Relaxed point defects in LiCuMgGeS4 (I-4)

Each is one defect in a periodic cell, named by the atoms that it adds and removes. Nearby atoms may have rearranged, and its site needn't be the most stable one. Unless it was free, the lattice is the bulk crystal's, which may come from another functional.

One S vacancy (Cu6Ge6Li6Mg6S23, charge -2), loosely relaxed in r2SCAN:
47
Lattice="2.7268 -8.1802 -5.3401 2.7268 8.1802 -5.3401 8.1802 -2.7268 5.3401" pbc="T T T"
Mg 5.528 -2.86 -8.117
Mg 5.478 2.711 -7.981
S 6.92 -1.312 -6.811
S 4.027 -4.226 -6.662
S 4.329 1.393 -6.38
Cu 5.38 -0.342 -5.6
Cu 5.47 -5.437 -5.36
Cu 10.795 0.064 -5.37
Li 8.177 2.661 -5.393
Li 8.172 -2.639 -5.331
Li 2.802 2.729 -5.255
Cu 5.442 5.385 -5.313
S 9.161 -0.943 -4.161
S 4.206 -6.877 -4.081
S 12.268 -4.166 -4.002
S 6.689 -3.998 -4.045
S 4.273 -1.38 -3.98
S 4.4 3.897 -3.929
Ge 5.457 -8.173 -2.752
Ge 10.92 -2.463 -2.758
Mg 8.269 -5.359 -2.714
Ge 5.506 -2.712 -2.652
Mg 7.867 0.28 -2.66
Ge 5.775 2.466 -2.703
Ge 10.896 2.668 -2.661
Mg 2.753 0.032 -2.632
Mg 8.131 5.417 -2.546
S 6.758 -6.864 -1.486
S 1.339 -1.545 -1.353
S 9.554 -9.397 -1.254
S 4.188 -3.954 -1.33
S 9.582 -3.948 -1.301
S 6.748 -1.459 -1.278
S 4.172 1.494 -1.308
S 9.598 1.45 -1.317
S 6.738 3.96 -1.204
Li 10.889 -5.402 -0.029
Cu 8.152 -2.771 0.022
Li 5.402 0.004 0.033
Cu 8.223 2.728 0.018
Li 10.88 5.351 0.007
S 9.415 -6.784 1.32
S 3.981 -1.352 1.324
S 6.963 1.275 1.321
S 6.87 -4.197 1.381
S 9.373 -1.344 1.366
Ge 8.152 -0.019 2.709

One Li vacancy (Cu6Ge6Li5Mg6S24, charge -1), relaxed in r2SCAN:
47
Lattice="2.7268 -8.1802 -5.3401 2.7268 8.1802 -5.3401 8.1802 -2.7268 5.3401" pbc="T T T"
Mg 5.438 -2.667 -8.098
S 4.068 -4.186 -6.698
S 6.868 -1.229 -6.683
S 4.028 1.228 -6.688
Li 8.165 -2.726 -5.353
Cu 5.444 -0.001 -5.352
Cu 5.418 -5.469 -5.319
Li 2.731 -2.728 -5.346
S 4.216 -6.971 -4.086
S 12.16 -3.945 -4.081
S 6.666 -4.036 -4.013
S 4.204 -1.396 -3.987
S 9.662 -1.416 -4.021
S 6.679 1.413 -4.012
S 4.237 4.033 -4.029
Mg 2.747 -5.528 -2.762
Ge 5.452 -8.18 -2.706
Mg 8.175 -5.459 -2.672
Ge 5.431 -2.734 -2.672
Ge 10.915 -2.748 -2.706
Mg 8.176 -0.009 -2.668
Ge 5.449 2.729 -2.67
Mg 2.662 -0.016 -2.596
Ge 10.939 2.726 -2.635
Mg 8.257 5.463 -2.583
S 4.116 -3.98 -1.359
S 9.692 -9.422 -1.26
S 6.76 -6.961 -1.332
S 9.592 -3.954 -1.337
S 1.235 -1.481 -1.257
S 6.747 -1.513 -1.322
S 4.145 1.503 -1.316
S 9.589 1.484 -1.326
S 6.76 3.942 -1.314
Cu 8.202 -8.203 -0.037
Li 5.452 -5.448 -0.003
Cu 2.73 -2.695 -0.031
Cu 8.179 -2.73 0.015
Li 5.448 -0.007 0.018
Li 10.905 -0.012 -0.005
Cu 8.211 2.752 0.039
S 9.407 -6.766 1.322
S 6.958 -4.161 1.346
S 9.41 -1.303 1.34
S 6.961 1.31 1.334
S 4.002 -1.35 1.365
Ge 8.171 -0.004 2.705

One Mg vacancy (Cu6Ge6Li6Mg5S24, charge -2), relaxed in r2SCAN:
47
Lattice="2.7268 -8.1802 -5.3401 2.7268 8.1802 -5.3401 8.1802 -2.7268 5.3401" pbc="T T T"
Li 5.458 0.048 -10.593
Mg 5.465 -2.723 -8.015
S 4.059 -4.232 -6.658
S 6.891 -1.237 -6.683
S 4.053 1.231 -6.726
Cu 5.415 0.01 -5.395
Cu 5.466 -5.498 -5.296
Li 2.703 -2.784 -5.252
Li 8.168 -2.727 -5.34
S 4.226 -6.85 -3.973
S 12.117 -4.06 -3.997
S 6.697 -4.02 -3.999
S 9.689 -1.463 -4.021
S 4.245 -1.401 -4.012
S 6.689 1.419 -4.05
S 4.239 4.049 -4.04
Ge 5.433 -8.147 -2.727
Mg 2.72 -0.023 -2.668
Mg 8.211 0.003 -2.722
Ge 5.459 2.72 -2.708
Mg 8.153 -5.46 -2.644
Ge 5.422 -2.743 -2.627
Ge 10.93 -2.724 -2.604
S 4.112 -3.949 -1.398
S 6.799 -1.467 -1.354
S 9.59 -9.39 -1.307
S 6.757 -6.971 -1.316
S 9.591 -4 -1.302
S 1.255 -1.464 -1.322
S 4.153 1.503 -1.344
S 9.574 1.512 -1.35
S 6.748 3.949 -1.332
Li 5.405 -5.401 -0.091
Cu 2.769 -2.701 -0.064
Li 10.951 -0.014 -0.095
Cu 8.181 -2.723 0.002
Li 5.46 -0.02 -0.014
Cu 8.165 2.721 0
Cu 8.185 -8.119 0.059
S 6.912 -4.125 1.321
S 3.98 -1.324 1.327
S 9.423 -1.289 1.325
S 6.941 1.3 1.345
S 9.417 -6.784 1.41
Ge 8.194 -5.469 2.617
Mg 5.456 -2.718 2.682
Ge 8.187 -0.003 2.691

One Ge vacancy (Cu6Ge5Li6Mg6S24, charge -4), relaxed in r2SCAN:
47
Lattice="2.7268 -8.1802 -5.3401 2.7268 8.1802 -5.3401 8.1802 -2.7268 5.3401" pbc="T T T"
Li 5.482 0.004 -10.646
Mg 5.611 -2.915 -8.084
Ge 8.178 -0.043 -7.983
Mg 5.416 2.746 -7.691
S 4.002 -4.257 -6.665
S 6.89 -1.3 -6.68
S 3.941 1.163 -6.539
Li 8.216 2.649 -5.373
Cu 5.36 -5.57 -5.285
Li 8.276 -2.719 -5.34
Cu 5.543 -0.014 -5.342
Cu 5.309 5.525 -5.333
S 6.766 1.425 -4.182
S 4.166 4.013 -4.178
S 6.608 -4.005 -4.077
S 4.207 -1.418 -4.038
S 9.705 -1.374 -3.961
S 12.233 -4.045 -3.899
S 4.116 -6.835 -3.812
Mg 8.18 -5.483 -2.932
Mg 8.081 0.15 -2.809
Ge 5.452 -2.693 -2.68
Ge 10.919 -2.739 -2.664
Mg 2.866 0.147 -2.631
Mg 8.036 5.305 -2.578
S 9.586 -9.463 -1.355
S 6.867 -6.942 -1.422
S 9.529 -4.027 -1.422
S 6.799 -1.456 -1.371
S 1.316 -1.397 -1.433
S 9.564 1.551 -1.384
S 4.186 -3.847 -1.241
S 4.069 1.441 -1.171
S 6.764 3.999 -1.187
Li 5.377 -0.002 -0.051
Cu 8.227 -8.178 0.002
Li 10.878 -5.473 -0.015
Cu 8.18 -2.735 -0.047
Li 10.837 0.111 0.003
Cu 8.237 2.871 0.02
S 7.041 1.262 1.237
S 6.945 -4.134 1.287
S 3.943 -1.326 1.348
S 9.416 -1.333 1.296
S 9.457 -6.794 1.413
Ge 8.167 -5.412 2.665
Ge 8.181 -0.043 2.653

One Ge vacancy (Cu6Ge5Li6Mg6S24, charge -3, atomic moments summing to 0.8 μB), relaxed in r2SCAN:
47
Lattice="2.7268 -8.1802 -5.3401 2.7268 8.1802 -5.3401 8.1802 -2.7268 5.3401" pbc="T T T"
Li 5.464 0.009 -10.644
Mg 5.601 -2.912 -8.052
Ge 8.183 -0.028 -7.98
Mg 5.423 2.746 -7.756
S 4.005 -4.256 -6.655
S 6.908 -1.304 -6.665
S 3.964 1.158 -6.578
Cu 5.382 -5.597 -5.314
Li 8.293 -2.771 -5.344
Cu 5.568 -0.019 -5.337
Cu 5.319 5.511 -5.3
S 6.743 1.441 -4.185
S 4.177 4 -4.176
S 6.614 -4.018 -4.069
S 4.207 -1.414 -4.031
S 9.688 -1.383 -3.963
S 12.221 -4.059 -3.914
S 4.131 -6.848 -3.841
Mg 8.172 -5.478 -2.871
Mg 8.072 0.152 -2.774
Ge 5.461 -2.692 -2.687
Ge 10.911 -2.747 -2.673
Mg 2.84 0.131 -2.614
Mg 8.072 5.333 -2.579
S 6.841 -6.944 -1.387
S 9.538 -4.01 -1.402
S 6.784 -1.454 -1.36
S 1.311 -1.424 -1.39
S 9.571 1.544 -1.35
S 9.591 -9.442 -1.348
S 4.183 -3.856 -1.267
S 6.743 3.96 -1.289
S 4.096 1.491 -1.24
Li 5.382 0.039 -0.06
Cu 8.219 -8.186 0.011
Li 5.485 -5.483 -0.028
Li 10.878 -5.466 -0.011
Cu 8.177 -2.726 -0.045
Li 10.851 0.043 -0.002
Cu 8.197 2.893 -0.016
S 7.019 1.282 1.25
S 6.964 -4.132 1.307
S 3.955 -1.304 1.346
S 9.405 -1.334 1.314
S 9.446 -6.789 1.403
Ge 8.168 -5.428 2.675
Ge 8.176 -0.023 2.653

One interstitial S atom (Cu6Ge6Li6Mg6S25, charge -2), loosely relaxed in r2SCAN:
49
Lattice="2.7268 -8.1802 -5.3401 2.7268 8.1802 -5.3401 8.1802 -2.7268 5.3401" pbc="T T T"
Mg 5.193 -2.991 -8.435
Ge 8.089 -0.09 -7.997
S 6.719 -1.432 -6.854
S 4.157 1.328 -6.724
S 4.164 -4.242 -6.623
Li 2.977 -2.584 -5.524
Cu 5.508 -0.061 -5.455
Li 8.186 -2.785 -5.398
Li 7.99 2.721 -5.278
Cu 5.499 5.394 -5.318
Cu 5.532 -5.389 -5.197
Li 2.691 2.422 -5.146
S 4.242 -6.912 -4.059
S 12.016 -3.884 -4.09
S 9.648 -1.375 -4.066
S 4.329 3.878 -4.066
S 4.279 -1.341 -3.961
S 6.679 1.323 -3.975
S 6.758 -3.986 -3.837
S 9.089 -6.638 -3.442
Mg 2.74 -5.362 -2.843
Ge 10.943 -2.575 -2.694
Ge 5.511 -2.617 -2.632
Mg 8.274 0.062 -2.635
Ge 5.513 2.684 -2.63
Mg 2.894 -0.078 -2.395
Mg 7.906 -5.225 -2.032
S 10.058 1.371 -1.753
S 9.643 -9.395 -1.418
S 4.166 -3.927 -1.39
S 1.346 -1.598 -1.328
S 6.884 3.906 -1.347
S 9.738 -3.757 -1.244
S 6.78 -1.354 -1.245
S 4.24 1.551 -1.186
S 6.477 -7.072 -1.127
Cu 8.214 -8.219 -0.106
Cu 8.215 -2.586 -0.002
Li 5.527 0.157 0.23
Cu 7.618 2.839 0.509
S 9.049 1.107 0.627
S 9.609 -6.672 0.937
S 6.973 -4.173 1.119
S 3.959 -1.337 1.341
S 9.499 -1.691 1.644
Ge 8.394 -5.425 2.363
Ge 8.257 0.143 2.523
Mg 5.557 -2.748 2.624
Li 8.18 -2.732 5.215

One interstitial S atom (Cu6Ge6Li6Mg6S25, charge -1, atomic moments summing to 0.8 μB), loosely relaxed in r2SCAN:
49
Lattice="2.7268 -8.1802 -5.3401 2.7268 8.1802 -5.3401 8.1802 -2.7268 5.3401" pbc="T T T"
Mg 5.242 -2.948 -8.306
Ge 8.119 -0.1 -8.003
S 6.735 -1.4 -6.825
S 4.154 1.327 -6.758
S 4.139 -4.25 -6.555
Li 2.933 -2.6 -5.458
Cu 5.501 -0.031 -5.452
Li 8.162 -2.753 -5.409
Li 2.726 2.535 -5.281
Li 8.033 2.73 -5.299
Cu 5.492 5.395 -5.342
Cu 5.546 -5.41 -5.182
S 4.268 -6.938 -4.065
S 12.052 -3.901 -4.087
S 9.665 -1.392 -4.078
S 4.307 3.918 -4.055
S 4.293 -1.342 -3.982
S 6.673 1.362 -4.01
S 6.762 -3.977 -3.866
S 9.069 -6.703 -3.495
Mg 2.797 -5.381 -2.843
Ge 10.942 -2.588 -2.697
Mg 8.249 0.044 -2.705
Ge 5.516 -2.615 -2.642
Ge 5.489 2.682 -2.649
Mg 2.892 -0.072 -2.458
Mg 7.915 -5.21 -2.093
S 9.899 1.455 -1.689
S 9.644 -9.424 -1.395
S 4.186 -3.923 -1.392
S 1.354 -1.59 -1.365
S 9.742 -3.785 -1.255
S 6.801 -1.366 -1.266
S 6.847 3.908 -1.333
S 6.529 -7.066 -1.158
S 4.225 1.543 -1.212
Cu 8.217 -8.223 -0.093
Cu 8.231 -2.602 0.004
Li 5.483 0.091 0.169
Cu 7.602 2.827 0.551
S 8.996 1.137 0.787
S 9.581 -6.709 1.005
S 7 -4.168 1.139
S 3.967 -1.368 1.343
S 9.535 -1.603 1.564
Ge 8.367 -5.451 2.399
Mg 5.553 -2.773 2.625
Ge 8.262 0.095 2.631
Li 8.212 -2.755 5.22

One interstitial Ge atom (Cu6Ge7Li6Mg6S24, charge +4), loosely relaxed in r2SCAN:
49
Lattice="2.7268 -8.1802 -5.3401 2.7268 8.1802 -5.3401 8.1802 -2.7268 5.3401" pbc="T T T"
Ge 7.864 -0.02 -8.018
Mg 5.462 -2.74 -7.903
S 4.066 1.293 -6.673
S 4.058 -4.232 -6.54
S 6.797 -1.183 -6.54
Cu 5.404 5.33 -5.503
Cu 5.485 -5.503 -5.312
Li 8.153 -2.697 -5.327
Cu 5.376 0.083 -5.28
Li 2.849 2.842 -5.345
Cu 10.915 -0.004 -5.16
Li 8.142 2.797 -5.233
Li 2.672 7.96 -5.234
S 4.142 -6.887 -4.102
S 6.643 -4.007 -4.079
S 4.226 -1.438 -4.067
S 9.682 -1.476 -4.026
S 6.683 1.443 -3.994
S 12.078 -4.145 -3.901
S 4.294 4.159 -3.949
Ge 8.18 -8.199 -2.774
Mg 2.716 -0.045 -2.78
Mg 2.729 -5.409 -2.673
Ge 5.447 -2.702 -2.714
Mg 8.203 -0.009 -2.701
Ge 5.418 2.699 -2.669
Ge 10.923 2.702 -2.655
Mg 8.209 -5.051 -2.646
Ge 10.94 -2.681 -2.62
Mg 8.131 5.044 -2.641
S 9.556 -9.381 -1.455
S 6.808 -7.002 -1.471
S 6.799 -1.529 -1.38
S 4.041 1.488 -1.407
S 4.219 -3.981 -1.348
S 1.309 -1.467 -1.348
S 9.609 1.48 -1.325
S 9.675 -3.865 -1.219
S 6.639 3.881 -1.2
Li 5.435 0 -0.38
Cu 8.278 2.825 -0.098
Li 10.887 -5.436 0.016
Cu 8.166 -2.688 0.007
S 9.464 -1.268 1.207
S 9.434 -6.733 1.32
S 7.022 -4.172 1.301
S 4.007 -1.331 1.415
S 6.891 1.303 1.433
Ge 8.493 0 2.666

One interstitial Ge atom (Cu6Ge7Li6Mg6S24, charge +2), loosely relaxed in r2SCAN:
49
Lattice="2.7268 -8.1802 -5.3401 2.7268 8.1802 -5.3401 8.1802 -2.7268 5.3401" pbc="T T T"
Mg 5.495 -2.647 -8.025
Ge 8.127 0.059 -7.941
Mg 5.426 2.731 -7.911
S 6.853 -1.188 -6.615
S 3.958 1.221 -6.63
S 4.132 -4.085 -6.527
Li 2.741 -8.127 -5.291
Cu 5.458 -5.454 -5.269
Li 8.113 -2.704 -5.315
Cu 5.43 0.052 -5.343
Cu 10.885 0.052 -5.292
Li 8.131 2.755 -5.336
Li 2.735 -2.703 -5.224
S 9.683 -1.448 -4.057
S 6.675 -4.029 -3.994
S 12.152 -4.018 -4.047
S 4.249 -1.38 -3.994
S 6.643 1.461 -4.016
S 4.206 4.069 -4.03
S 4.196 -6.82 -3.95
Mg 8.272 0.103 -2.809
Mg 8.133 -5.518 -2.715
Ge 5.384 -2.776 -2.702
Ge 10.923 -2.724 -2.713
Mg 2.686 -0.045 -2.681
Ge 5.397 2.747 -2.685
Ge 10.963 2.71 -2.603
Mg 8.013 5.473 -2.429
S 6.874 -1.502 -1.458
S 9.701 -4.128 -1.43
S 4.014 1.542 -1.402
S 6.742 -6.912 -1.272
S 4.129 -3.891 -1.261
S 1.292 -1.457 -1.281
S 9.575 1.535 -1.327
S 9.625 -9.322 -1.244
S 6.649 3.904 -1.228
Cu 8.001 -3.233 -0.404
Li 10.875 0.045 -0.014
Li 5.237 0.183 -0.028
Cu 8.185 2.748 0.01
Cu 2.717 -2.649 0.052
Ge 6.964 -1.539 1.031
S 7.013 1.286 1.332
S 9.422 -6.753 1.373
S 6.921 -4.152 1.396
S 3.917 -1.256 1.417
S 9.341 -1.191 1.427
Ge 8.251 0.197 2.901

One interstitial Ge atom (Cu6Ge7Li6Mg6S24, charge +1, atomic moments summing to 0.6 μB), loosely relaxed in r2SCAN:
49
Lattice="2.7268 -8.1802 -5.3401 2.7268 8.1802 -5.3401 8.1802 -2.7268 5.3401" pbc="T T T"
Li 5.458 0.022 -10.625
Mg 5.483 -2.656 -7.979
Ge 8.127 0.039 -7.965
Mg 5.424 2.718 -7.96
S 3.939 1.244 -6.67
S 6.845 -1.174 -6.606
S 4.122 -4.049 -6.443
Li 8.13 -2.732 -5.361
Cu 5.39 0.069 -5.35
Li 8.101 2.764 -5.37
Cu 5.478 -5.501 -5.293
Cu 10.821 0.058 -5.279
Li 2.724 2.775 -5.323
S 6.682 -4.041 -4.077
S 4.069 -1.3 -4.097
S 4.195 -6.851 -3.983
S 12.15 -4.023 -4.02
S 9.632 -1.443 -4.049
S 6.654 1.437 -4.009
S 4.219 4.074 -3.983
Mg 8.077 -5.511 -2.79
Ge 5.342 -2.701 -2.802
Ge 10.89 -2.718 -2.722
Mg 8.238 0.071 -2.727
Ge 5.444 2.751 -2.67
Mg 2.703 -0.04 -2.591
Ge 10.95 2.698 -2.599
Mg 8.119 5.541 -2.519
S 9.648 -4.137 -1.49
S 4.111 1.522 -1.355
S 6.729 -6.908 -1.307
S 4.095 -3.937 -1.335
S 1.277 -1.486 -1.252
S 6.882 -1.477 -1.336
S 9.583 1.518 -1.299
S 6.746 3.947 -1.286
S 9.626 -9.302 -1.155
Cu 7.931 -3.306 -0.448
Cu 2.754 -2.696 0.031
Li 5.333 0.088 -0.045
Cu 8.18 2.741 0.036
Li 10.813 -5.4 0.097
Ge 7.156 -1.492 1.015
S 9.391 -6.764 1.368
S 6.931 -4.176 1.388
S 3.922 -1.259 1.387
S 7.029 1.289 1.374
S 9.451 -1.108 1.591
Ge 8.243 0.228 2.991

S in place of one Li atom (Cu6Ge6Li5Mg6S25, charge +1), loosely relaxed in r2SCAN:
48
Lattice="2.7268 -8.1802 -5.3401 2.7268 8.1802 -5.3401 8.1802 -2.7268 5.3401" pbc="T T T"
Mg 5.513 2.661 -8.002
Mg 5.547 -2.72 -7.914
S 4.049 1.218 -6.656
S 4.065 -4.228 -6.626
S 6.926 -1.206 -6.6
Cu 5.47 -5.458 -5.279
Li 2.735 -2.708 -5.348
Li 8.189 -2.739 -5.312
Cu 5.457 0.008 -5.322
S 4.296 -6.896 -3.96
S 6.663 -4.006 -3.981
S 4.204 -1.397 -4.002
S 9.722 -1.449 -4.02
S 6.685 1.438 -4.021
S 4.201 4.036 -4.014
S 12.052 -4.216 -3.887
Ge 10.841 2.603 -2.785
Mg 8.176 -5.423 -2.66
Ge 5.428 -2.7 -2.656
Mg 8.162 -0.033 -2.712
Mg 2.79 0.104 -2.691
Ge 5.462 2.738 -2.679
Mg 8.182 5.352 -2.74
Ge 5.494 -8.173 -2.634
Ge 10.916 -2.736 -2.631
S 9.517 -9.308 -1.516
S 1.241 -1.504 -1.397
S 9.572 1.476 -1.351
S 6.826 -6.957 -1.291
S 4.068 -3.886 -1.318
S 9.592 -3.942 -1.301
S 6.745 -1.481 -1.322
S 4.166 1.536 -1.304
S 6.753 3.968 -1.331
S 10.475 5.138 -0.653
Li 5.411 -5.456 -0.067
Cu 8.218 -8.21 0.001
Cu 2.676 -2.657 0.017
Cu 8.163 -2.703 -0.018
Li 5.423 -0.022 -0.003
Li 10.915 0.001 -0.034
Cu 8.104 2.692 -0.021
S 6.971 -4.193 1.244
S 9.479 -6.812 1.316
S 3.959 -1.318 1.34
S 9.412 -1.299 1.308
S 6.91 1.304 1.308
Ge 8.274 0.114 2.591

S in place of one Li atom (Cu6Ge6Li5Mg6S25, charge +3), loosely relaxed in r2SCAN:
48
Lattice="2.7268 -8.1802 -5.3401 2.7268 8.1802 -5.3401 8.1802 -2.7268 5.3401" pbc="T T T"
Mg 5.625 -2.897 -7.906
S 6.87 -1.196 -6.684
S 4.105 1.171 -6.742
S 4.019 -4.196 -6.619
Li 8.169 -2.744 -5.398
Cu 5.514 -5.391 -5.32
Li 2.754 -2.633 -5.331
Cu 5.432 -0.038 -5.309
Li 2.749 2.601 -5.342
Cu 5.497 5.421 -5.218
S 12.189 -4.339 -4.105
S 9.734 -1.452 -4.119
S 6.71 1.386 -4.051
S 4.318 -6.757 -4.026
S 6.656 -3.964 -3.991
S 4.248 3.925 -4.033
S 4.16 -1.345 -3.917
Mg 8.134 -0.119 -2.76
Mg 2.703 -5.409 -2.706
Mg 8.159 -5.42 -2.695
Ge 10.869 -2.665 -2.665
Ge 10.73 2.613 -2.746
Ge 5.523 2.682 -2.691
Ge 5.476 -8.147 -2.649
Ge 5.409 -2.683 -2.634
Mg 2.746 0.106 -2.526
S 9.458 -9.209 -1.435
S 9.624 -3.937 -1.368
S 9.57 1.34 -1.374
S 6.795 3.988 -1.391
S 6.719 -6.862 -1.319
S 4.065 -3.905 -1.33
S 6.766 -1.52 -1.298
S 4.231 1.555 -1.26
S 1.181 -1.625 -1.065
Cu 8.154 2.646 -0.168
Cu 8.135 -8.059 -0.009
Li 5.392 -5.385 0
Cu 8.222 -2.713 -0.008
Li 5.53 0.037 0.01
S 10.79 5.011 0.072
S 9.409 -6.683 1.315
S 6.971 -4.102 1.319
S 3.94 -1.219 1.286
S 6.998 1.395 1.317
S 9.407 -1.333 1.403
Mg 5.43 -2.661 2.602
Ge 8.201 0.072 2.655

S in place of one Li atom (Cu6Ge6Li5Mg6S25, charge -1), loosely relaxed in r2SCAN:
48
Lattice="2.7268 -8.1802 -5.3401 2.7268 8.1802 -5.3401 8.1802 -2.7268 5.3401" pbc="T T T"
Mg 5.581 -2.607 -8.135
Mg 5.451 2.561 -8.126
Ge 8.197 -0.024 -7.978
S 4.298 -4.201 -6.78
S 6.898 -1.257 -6.621
S 4.062 1.148 -6.649
Li 2.83 2.728 -5.443
Cu 5.498 -5.561 -5.299
Li 2.826 -2.933 -5.343
Li 8.102 -2.811 -5.258
Cu 5.47 -0.052 -5.277
Li 8.177 2.753 -5.25
Cu 10.615 -0.18 -4.996
S 4.245 -7.037 -4.065
S 4.263 4.005 -4.065
S 12.151 -3.944 -3.995
S 4.286 -1.557 -3.991
S 6.743 -4.228 -3.895
S 6.7 1.374 -3.948
S 9.423 -1.561 -3.706
Ge 5.453 2.721 -2.67
Mg 8.323 -5.739 -2.595
Ge 5.482 -2.881 -2.62
Ge 10.869 -2.836 -2.568
Mg 2.796 -0.097 -2.648
Mg 8.294 5.51 -2.465
Mg 8.097 0.021 -2.443
S 9.385 -8.516 -2.039
S 6.699 4.015 -1.353
S 4.085 -4.07 -1.348
S 1.309 -1.452 -1.275
S 4.2 1.431 -1.327
S 9.664 1.546 -1.31
S 6.717 -7.024 -1.183
S 9.636 -4.14 -1.221
S 6.704 -1.616 -1.219
S 9.477 -9.903 -0.497
Cu 8.307 2.978 -0.15
Cu 8.227 -2.814 0.01
Cu 2.763 -2.701 -0.03
Li 5.476 -0.054 0.092
S 7.159 1.442 1.031
S 9.594 -1.376 1.201
S 9.356 -6.841 1.329
S 6.978 -4.106 1.429
S 3.985 -1.376 1.403
Ge 8.542 0.21 2.34
Ge 8.275 -5.428 2.699

S in place of one Li atom (Cu6Ge6Li5Mg6S25, charge -3), loosely relaxed in r2SCAN:
48
Lattice="2.7268 -8.1802 -5.3401 2.7268 8.1802 -5.3401 8.1802 -2.7268 5.3401" pbc="T T T"
Mg 5.461 -2.72 -8.11
S 4.203 1.166 -6.811
S 4.21 -4.157 -6.704
S 6.944 -1.273 -6.723
Li 2.941 2.717 -5.54
Cu 5.654 -5.32 -5.4
Li 2.818 -2.85 -5.372
Cu 5.55 -0.038 -5.366
Li 8.255 -2.694 -5.33
Li 8.057 2.87 -5.314
Cu 10.357 0.204 -4.938
S 4.609 -6.916 -4.095
S 4.316 -1.478 -4.062
S 4.301 4.027 -4.089
S 12.024 -4.122 -4.022
S 6.851 -4.043 -3.958
S 6.751 1.367 -3.972
S 9.486 -1.45 -3.695
Mg 2.673 -5.698 -3.196
Mg 2.734 -0.057 -2.81
Ge 5.582 -8.205 -2.657
Mg 8.298 -5.61 -2.678
Ge 5.481 -2.815 -2.69
Ge 5.429 2.672 -2.714
Ge 10.924 -2.83 -2.625
Mg 8.152 5.362 -2.544
Mg 8.117 0.032 -2.371
S 4.022 -4.065 -1.548
S 4.144 1.427 -1.409
S 9.632 -4.084 -1.287
S 1.327 -1.414 -1.313
S 6.699 3.86 -1.319
S 6.635 -6.794 -1.249
S 6.667 -1.597 -1.219
S 9.654 1.564 -1.239
S 8.769 -9.213 -1.127
Cu 2.793 -2.724 -0.127
S 10.483 -9.605 -0.014
Cu 8.255 -2.749 -0.005
Li 5.412 -0.009 0.051
Cu 8.056 2.621 0.073
S 9.764 -1.387 0.995
S 9.286 -6.692 1.324
S 6.943 1.151 1.334
S 6.947 -4.07 1.39
S 4.034 -1.425 1.354
Ge 8.206 -5.373 2.734
Ge 8.307 -0.407 2.816

S in place of one Li atom (Cu6Ge6Li5Mg6S25, charge -2, atomic moments summing to 0.7 μB), loosely relaxed in r2SCAN:
48
Lattice="2.7268 -8.1802 -5.3401 2.7268 8.1802 -5.3401 8.1802 -2.7268 5.3401" pbc="T T T"
Mg 5.519 -2.639 -8.193
S 4.127 1.213 -6.796
S 6.924 -1.235 -6.734
S 4.324 -4.003 -6.638
Cu 5.682 -5.289 -5.353
Li 8.214 -2.716 -5.388
Cu 5.483 -0.023 -5.39
Li 2.776 2.606 -5.372
Li 8.036 2.795 -5.353
Li 2.831 -2.756 -5.317
Cu 10.505 0.11 -5.108
S 4.61 -6.891 -4.085
S 12.11 -3.984 -4.093
S 4.264 3.954 -4.077
S 4.273 -1.403 -3.977
S 6.71 1.352 -3.995
S 6.84 -3.974 -3.925
S 9.532 -1.466 -3.842
Mg 2.691 -5.718 -3.187
Ge 5.592 -8.22 -2.672
Ge 5.456 -2.773 -2.651
Ge 10.916 -2.801 -2.664
Ge 5.415 2.631 -2.688
Mg 8.121 5.23 -2.661
Mg 8.263 -5.502 -2.624
Mg 2.672 -0.102 -2.6
Ge 10.917 2.662 -2.625
Mg 8.104 -0.038 -2.509
S 4.032 -4.078 -1.538
S 8.873 -9.292 -1.381
S 6.667 -6.832 -1.279
S 9.652 -4 -1.252
S 1.242 -1.57 -1.263
S 4.153 1.419 -1.328
S 9.6 1.444 -1.268
S 6.695 3.834 -1.315
S 6.693 -1.57 -1.202
S 10.672 -9.583 -0.307
Cu 2.776 -2.811 -0.099
Cu 8.218 -2.756 0.054
Li 5.477 0.008 0.122
Cu 8.161 2.683 0.07
S 9.338 -6.757 1.263
S 6.952 -4.219 1.342
S 4.011 -1.443 1.321
S 9.519 -1.394 1.345
S 6.973 1.3 1.39
Ge 8.328 -0.067 2.936

S in place of one Cu atom (Cu5Ge6Li6Mg6S25, charge +3), loosely relaxed in r2SCAN:
48
Lattice="2.7268 -8.1802 -5.3401 2.7268 8.1802 -5.3401 8.1802 -2.7268 5.3401" pbc="T T T"
Mg 5.362 -2.829 -8.098
S 6.916 -1.314 -6.76
S 4.016 -4.241 -6.662
S 4.035 1.264 -6.735
S 5.402 -0.013 -5.392
Cu 5.446 -5.43 -5.333
Li 8.257 -2.75 -5.284
S 4.226 -6.891 -4.06
S 12.151 -4.034 -4.057
S 6.704 -4.036 -4.015
S 4.194 -1.439 -3.96
S 9.74 -1.375 -4.007
S 6.69 1.446 -3.959
S 4.243 4.022 -4.04
Mg 2.824 -5.36 -2.792
Ge 10.833 -2.839 -2.757
Ge 5.522 -8.106 -2.743
Mg 8.19 -5.486 -2.654
Ge 5.581 -2.774 -2.592
Mg 8.259 -0.048 -2.591
Mg 2.617 0.073 -2.589
Ge 5.361 2.783 -2.582
S 9.589 -9.413 -1.317
S 6.729 -6.946 -1.298
S 4.129 -3.892 -1.345
S 9.587 -3.943 -1.31
S 1.294 -1.518 -1.316
S 6.779 -1.477 -1.277
S 4.132 1.491 -1.283
S 9.607 1.512 -1.311
S 6.791 3.919 -1.332
Li 10.861 -5.488 -0.058
Cu 8.197 -8.147 -0.037
Li 5.455 -5.406 -0.048
Cu 2.718 -2.713 -0.001
Cu 8.177 -2.736 0.039
Li 5.446 -0.004 0.049
Li 10.866 0.025 0.044
Cu 8.183 2.713 0.016
S 9.4 -6.755 1.317
S 6.938 -4.167 1.317
S 3.931 -1.341 1.34
S 9.394 -1.293 1.324
S 6.948 1.306 1.333
Ge 8.176 -5.452 2.663
Mg 5.482 -2.727 2.67
Ge 8.144 -0.012 2.678
Li 8.172 -2.724 5.294
